Relaxed point defects in GaAl3P4 (P-43m)

Each is one defect in a periodic cell, named by the atoms that it adds and removes. Nearby atoms may have rearranged, and its site needn't be the most stable one. Unless it was free, the lattice is the bulk crystal's, which may come from another functional.

Mn in place of one Al atom (Al17Ga6MnP24, charge +4, atomic moments summing to 3.3 μB), loosely relaxed in r2SCAN:
48
Lattice="-5.4738 -5.4738 5.4738 -5.4738 5.4738 5.4738 -5.4738 0 -10.9475" pbc="T T T"
P -6.795 1.427 -6.89
Al -8.207 -2.697 -5.483
Ga -10.882 0.012 -5.494
Ga -5.412 -0.002 -5.472
Al -8.214 2.782 -5.465
P -9.645 -4.038 -4.053
P -12.244 -1.418 -4.056
P -6.833 -1.345 -4.123
P -9.567 1.39 -4.117
Al -8.208 0.006 -2.791
Mn -10.952 -2.73 -2.729
Al -13.676 -0.007 -2.688
Al -2.744 0.002 -2.74
Al -10.949 2.741 -2.739
Al -5.487 2.738 -2.72
P -9.643 -1.413 -1.419
P -4.111 -1.381 -1.364
P -6.866 1.347 -1.358
P -12.328 1.386 -1.357
P -9.579 4.098 -1.363
Al -8.21 -2.779 -0.008
Ga -10.998 0.01 0.011
Ga -5.476 -0.015 -0.02
Ga -0.063 -0.002 -0.009
Al -8.208 2.728 -0.006
P -9.594 -4.086 1.385
P -6.856 -1.385 1.353
P -12.336 -1.337 1.391
P -9.572 1.337 1.362
P -4.137 1.37 1.372
P -6.859 4.103 1.386
Al -5.454 -2.749 2.711
Al -8.196 -0.032 2.735
Al -2.729 0.008 2.678
Al -10.936 2.726 2.713
Al -13.7 0.012 2.787
Al -5.486 2.731 2.753
P -6.851 -4.09 4.092
P -9.577 -1.379 4.134
P -4.09 -1.348 4.087
P -6.856 1.339 4.121
P -12.297 1.37 4.115
Al -8.208 -2.778 5.481
Ga -10.943 -0.017 5.472
Al -8.208 2.72 5.464
P -6.852 4.096 6.837
P -9.557 1.335 6.852
P -9.595 -1.345 9.596

Mn in place of one Al atom (Al17Ga6MnP24, charge +2, atomic moments summing to 2.3 μB), loosely relaxed in r2SCAN:
48
Lattice="-5.4738 -5.4738 5.4738 -5.4738 5.4738 5.4738 -5.4738 0 -10.9475" pbc="T T T"
P -6.793 1.425 -6.89
P -9.592 4.118 -6.823
Al -8.205 -2.681 -5.488
Ga -10.895 0.023 -5.505
Ga -5.406 -0.003 -5.463
Al -8.217 2.788 -5.459
P -9.639 -4.042 -4.052
P -12.256 -1.411 -4.06
P -6.832 -1.355 -4.12
P -9.57 1.376 -4.114
Al -8.195 0.012 -2.782
Mn -10.952 -2.726 -2.733
Al -13.7 0.009 -2.692
Al -2.737 -0.012 -2.739
Al -10.95 2.745 -2.736
Al -5.483 2.731 -2.713
P -9.639 -1.412 -1.415
P -4.101 -1.376 -1.375
P -6.858 1.346 -1.366
P -12.332 1.379 -1.357
P -9.573 4.091 -1.365
Al -8.197 -2.784 0.005
Ga -11 0.023 0.026
Ga -5.478 -0.021 -0.01
Ga -0.073 -0.003 -0.014
Al -8.199 2.723 0.008
P -9.58 -4.093 1.384
P -12.331 -1.352 1.391
P -6.855 -1.376 1.352
P -9.564 1.347 1.362
P -4.128 1.369 1.369
P -6.846 4.097 1.374
Al -5.468 -2.745 2.71
Al -8.212 -0.027 2.738
Al -2.738 0.009 2.681
Al -10.934 2.731 2.725
Al -5.49 2.733 2.75
Al -13.687 0.009 2.794
P -6.846 -4.091 4.09
P -9.57 -1.378 4.12
P -4.096 -1.356 4.083
P -6.857 1.347 4.112
P -12.296 1.37 4.106
Al -8.227 -2.783 5.469
Ga -10.945 -0.02 5.482
Al -8.224 2.722 5.465
P -9.564 1.345 6.839
P -6.852 4.091 6.839

Mn in place of one Al atom (Al17Ga6MnP24, atomic moments summing to 3.7 μB), loosely relaxed in r2SCAN:
48
Lattice="-5.4738 -5.4738 5.4738 -5.4738 5.4738 5.4738 -5.4738 0 -10.9475" pbc="T T T"
P -6.837 -1.346 -9.575
P -9.547 -1.361 -6.853
P -6.877 1.434 -6.811
Al -8.163 -2.736 -5.511
Ga -5.467 0.04 -5.476
Al -8.261 2.741 -5.435
P -9.547 -4.044 -4.136
P -6.824 -1.367 -4.118
P -9.603 1.341 -4.083
Mn -10.949 -2.732 -2.737
Al -13.682 -0.036 -2.736
Al -8.22 -0.039 -2.74
Al -2.738 -0.01 -2.737
Al -10.951 2.743 -2.736
Al -5.504 2.732 -2.743
P -6.83 -4.097 -1.356
P -4.1 -1.376 -1.364
P -12.298 1.341 -1.39
P -6.862 1.35 -1.374
P -9.586 4.127 -1.376
P -9.55 -1.427 -1.329
Al -8.175 -2.746 0.042
Ga -10.947 -0.034 -0.001
Ga -5.481 -0.009 0.001
Al -8.218 2.742 -0.014
P -9.574 -4.097 1.388
P -12.348 -1.36 1.38
P -6.826 -1.369 1.395
P -9.573 1.363 1.357
P -4.121 1.376 1.358
P -6.848 4.098 1.365
Al -5.449 -2.738 2.742
Al -13.692 0.042 2.743
Al -8.213 0.001 2.738
Al -2.729 0.043 2.728
Al -10.937 2.734 2.733
Al -5.486 2.733 2.742
P -6.851 -4.096 4.086
P -9.599 -1.373 4.078
P -6.849 1.36 4.119
P -4.126 4.106 4.118
Al -8.25 -2.747 5.433
Ga -5.48 -5.433 5.472
Ga -10.942 -0.01 5.471
Ga -5.475 -0.039 5.475
Al -8.206 2.74 5.488
P -6.88 -1.427 6.808
P -9.566 1.353 6.848

Mn in place of one Al atom (Al17Ga6MnP24, charge -2, atomic moments summing to 4 μB), relaxed in r2SCAN:
48
Lattice="-5.4738 -5.4738 5.4738 -5.4738 5.4738 5.4738 -5.4738 0 -10.9475" pbc="T T T"
Al -8.21 0.001 -8.193
P -9.579 -1.381 -6.841
P -6.863 1.347 -6.832
Al -8.221 -2.77 -5.462
Ga -5.506 -0.004 -5.479
Al -8.204 2.703 -5.485
P -9.564 -4.12 -4.11
P -6.859 -1.38 -4.089
P -9.578 1.373 -4.094
P -4.103 1.364 -4.104
Mn -10.954 -2.727 -2.733
Al -5.492 -2.737 -2.735
Al -8.216 0.002 -2.714
Al -2.74 -0.003 -2.735
Al -10.951 2.729 -2.737
P -6.846 -4.111 -1.361
P -4.108 -1.375 -1.373
P -12.322 1.372 -1.377
P -6.835 1.379 -1.358
P -9.576 4.104 -1.374
P -9.551 -1.346 -1.345
Al -8.222 -2.718 -0.005
Ga -16.387 0.001 0.003
Ga -10.934 0.001 -0.009
Ga -5.472 -0.014 0.004
Al -8.219 2.749 -0.004
P -12.317 -1.379 1.361
P -6.841 -1.369 1.386
P -1.371 -1.369 1.37
P -9.577 1.383 1.381
P -4.104 1.365 1.364
P -6.847 4.1 1.377
Al -10.955 -2.735 2.723
Al -5.472 -2.736 2.75
Al -13.686 0.002 2.716
Al -8.213 0.004 2.739
Al -5.459 2.739 2.737
P -6.849 -4.109 4.104
P -9.587 -1.372 4.091
P -6.846 1.383 4.094
Al -8.201 -2.72 5.479
Ga -10.952 -0.016 5.471
Ga -5.484 0 5.479
Al -8.205 2.747 5.479
P -6.869 -1.344 6.815
P -9.591 1.38 6.831
Al -8.206 0.005 8.184
P -9.561 -1.378 9.561

Mn in place of one Al atom (Al17Ga6MnP24, charge -1, atomic moments summing to 4.3 μB), relaxed in r2SCAN:
48
Lattice="-5.4738 -5.4738 5.4738 -5.4738 5.4738 5.4738 -5.4738 0 -10.9475" pbc="T T T"
Al -8.208 -0.004 -8.189
P -6.866 1.336 -6.816
Al -8.217 -2.763 -5.467
Ga -5.499 -0.012 -5.47
Al -8.208 2.71 -5.478
P -9.561 -4.137 -4.129
P -6.856 -1.382 -4.088
P -9.585 1.366 -4.098
P -4.104 1.364 -4.107
Mn -10.951 -2.732 -2.735
Al -5.485 -2.737 -2.727
Al -8.218 0.001 -2.717
Al -2.739 0.004 -2.737
Al -10.95 2.731 -2.736
P -6.853 -4.107 -1.366
P -4.107 -1.369 -1.37
P -12.315 1.366 -1.374
P -6.835 1.38 -1.366
P -9.579 4.103 -1.371
P -9.552 -1.34 -1.337
Al -8.217 -2.718 0.002
Ga -16.399 -0.012 -0.005
Ga -10.934 -0.002 -0.001
Ga -5.473 0.002 0.004
Al -8.214 2.742 -0.002
P -12.315 -1.38 1.364
P -6.84 -1.365 1.383
P -1.371 -1.37 1.37
P -9.579 1.386 1.38
P -4.096 1.367 1.367
P -6.843 4.106 1.37
Al -10.947 -2.737 2.725
Al -5.479 -2.736 2.748
Al -13.69 -0.004 2.715
Al -8.212 0.012 2.738
Al -5.465 2.737 2.728
P -6.847 -4.11 4.107
P -9.584 -1.367 4.091
P -4.109 -1.381 4.109
P -6.844 1.386 4.094
P -4.093 4.091 4.088
Al -8.207 -2.717 5.472
Ga -10.951 0.002 5.467
Ga -5.488 -0.003 5.472
Al -8.211 2.741 5.476
P -6.871 -1.339 6.811
P -9.591 1.38 6.84
Al -8.206 0.001 8.189

Mn in place of one Al atom (Al17Ga6MnP24, charge +1, atomic moments summing to 3 μB), loosely relaxed in r2SCAN:
48
Lattice="-5.4738 -5.4738 5.4738 -5.4738 5.4738 5.4738 -5.4738 0 -10.9475" pbc="T T T"
P -6.86 -1.357 -9.558
P -6.892 1.434 -6.864
P -9.581 -1.373 -6.834
Al -8.165 -2.712 -5.497
Ga -5.423 0.038 -5.51
Ga -10.932 -0.029 -5.442
Al -8.257 2.766 -5.448
P -9.528 -4.047 -4.078
P -6.807 -1.343 -4.145
P -9.586 1.362 -4.092
P -12.345 -1.412 -4.031
Al -8.176 0.004 -2.779
Mn -10.952 -2.776 -2.745
Al -2.735 -0.003 -2.736
Al -10.949 2.747 -2.737
Al -5.47 2.727 -2.735
P -9.567 -1.423 -1.438
P -4.097 -1.376 -1.377
P -12.311 1.365 -1.381
P -6.847 1.36 -1.375
P -9.563 4.115 -1.39
Al -8.175 -2.771 -0.014
Ga -10.967 -0.029 -0.032
Ga -5.482 -0.016 -0.01
Ga -0.049 0.038 0.033
Al -8.207 2.736 -0.009
P -9.567 1.34 1.337
P -9.561 -4.089 1.364
P -12.313 -1.375 1.365
P -6.853 -1.372 1.362
P -4.151 1.367 1.38
P -6.849 4.097 1.376
Al -5.481 -2.74 2.735
Al -8.214 -0.012 2.737
Al -2.775 0.01 2.721
Al -10.923 2.737 2.705
Al -13.643 0.006 2.751
Al -5.502 2.736 2.77
P -6.86 -4.085 4.114
P -9.575 -1.375 4.111
P -6.858 1.338 4.139
P -12.275 1.368 4.094
P -4.143 4.13 4.143
Al -8.251 -2.768 5.488
Ga -10.941 -0.013 5.481
Al -8.217 2.737 5.483
P -9.582 1.367 6.849
Al -8.254 0.012 8.251
